Relaxed crystal structures

KMnS2 (I-42d), relaxed in PBE:
{"group": "I-42d", "cell": {"a": 7.065, "c": 7.791}, "sites": [["Mn", "4a", 0, 0, 0], ["K", "4b", 0, 0, 0.5], ["S", "8d", 0.1416, 0.25, 0.125]]}

KVS2 (I-42d), relaxed in PBE:
{"group": "I-42d", "cell": {"a": 6.876, "c": 9.098}, "sites": [["V", "4a", 0, 0, 0], ["K", "4b", 0, 0, 0.5], ["S", "8d", 0.1428, 0.25, 0.125]]}

KAg2VS4 (I-42m), relaxed in PBE:
{"group": "I-42m", "cell": {"a": 6.556, "c": 9.087}, "sites": [["V", "2a", 0, 0, 0], ["K", "2b", 0, 0, 0.5], ["Ag", "4d", 0, 0.5, 0.25], ["S", "8i", 0.1903, 0.1903, 0.1401]]}

KCrS2 (Fd-3m), relaxed in PBE:
{"group": "Fd-3m", "origin": 2, "cell": {"a": 10.913}, "sites": [["K", "16c", 0, 0, 0], ["Cr", "16d", 0.5, 0.5, 0.5], ["S", "32e", 0.2728, 0.2728, 0.2728]]}

K2MnCrS4 (I-4), relaxed in PBE:
{"group": "I-4", "cell": {"a": 6.928, "c": 8.732}, "sites": [["Mn", "2a", 0, 0, 0], ["Cr", "2c", 0, 0.5, 0.25], ["K", "2b", 0, 0, 0.5], ["K", "2d", 0, 0.5, 0.75], ["S", "8g", 0.14, 0.2685, 0.1185]]}

KLi2MnS4 (I-42m), relaxed in PBE:
{"group": "I-42m", "cell": {"a": 6.522, "c": 8.408}, "sites": [["Mn", "2a", 0, 0, 0], ["K", "2b", 0, 0, 0.5], ["Li", "4d", 0, 0.5, 0.25], ["S", "8i", 0.1855, 0.1855, 0.1483]]}

KNaCr2S4 (Imma), relaxed in PBE:
{"group": "Imma", "cell": {"a": 7.651, "b": 7.475, "c": 10.698}, "sites": [["K", "4a", 0, 0, 0], ["Na", "4c", 0.25, 0.25, 0.25], ["Cr", "4b", 0, 0, 0.5], ["Cr", "4d", 0.25, 0.25, 0.75], ["S", "8h", 0, 0.9664, 0.2725], ["S", "8i", 0.295, 0.25, 0.9829]]}

K3FeS4 (Fmm2), relaxed in PBE:
{"group": "Fmm2", "cell": {"a": 9.575, "b": 12.166, "c": 7.815}, "sites": [["K", "4a", 0, 0, 0], ["K", "8b", 0.25, 0.25, 0.1065], ["Fe", "4a", 0, 0, 0.4878], ["S", "8c", 0, 0.1571, 0.3579], ["S", "8d", 0.1749, 0, 0.6508]]}

K2BaMnS4 (I-42m), relaxed in PBE:
{"group": "I-42m", "cell": {"a": 7.627, "c": 7.725}, "sites": [["Mn", "2a", 0, 0, 0], ["Ba", "2b", 0, 0, 0.5], ["K", "4c", 0, 0.5, 0], ["S", "8i", 0.1605, 0.1605, 0.1775]]}

CsKV2S4 (I-4), relaxed in PBE:
{"group": "I-4", "cell": {"a": 7.034, "c": 9.291}, "sites": [["V", "2a", 0, 0, 0], ["V", "2c", 0, 0.5, 0.25], ["K", "2b", 0, 0, 0.5], ["Cs", "2d", 0, 0.5, 0.75], ["S", "8g", 0.1236, 0.2603, 0.1159]]}
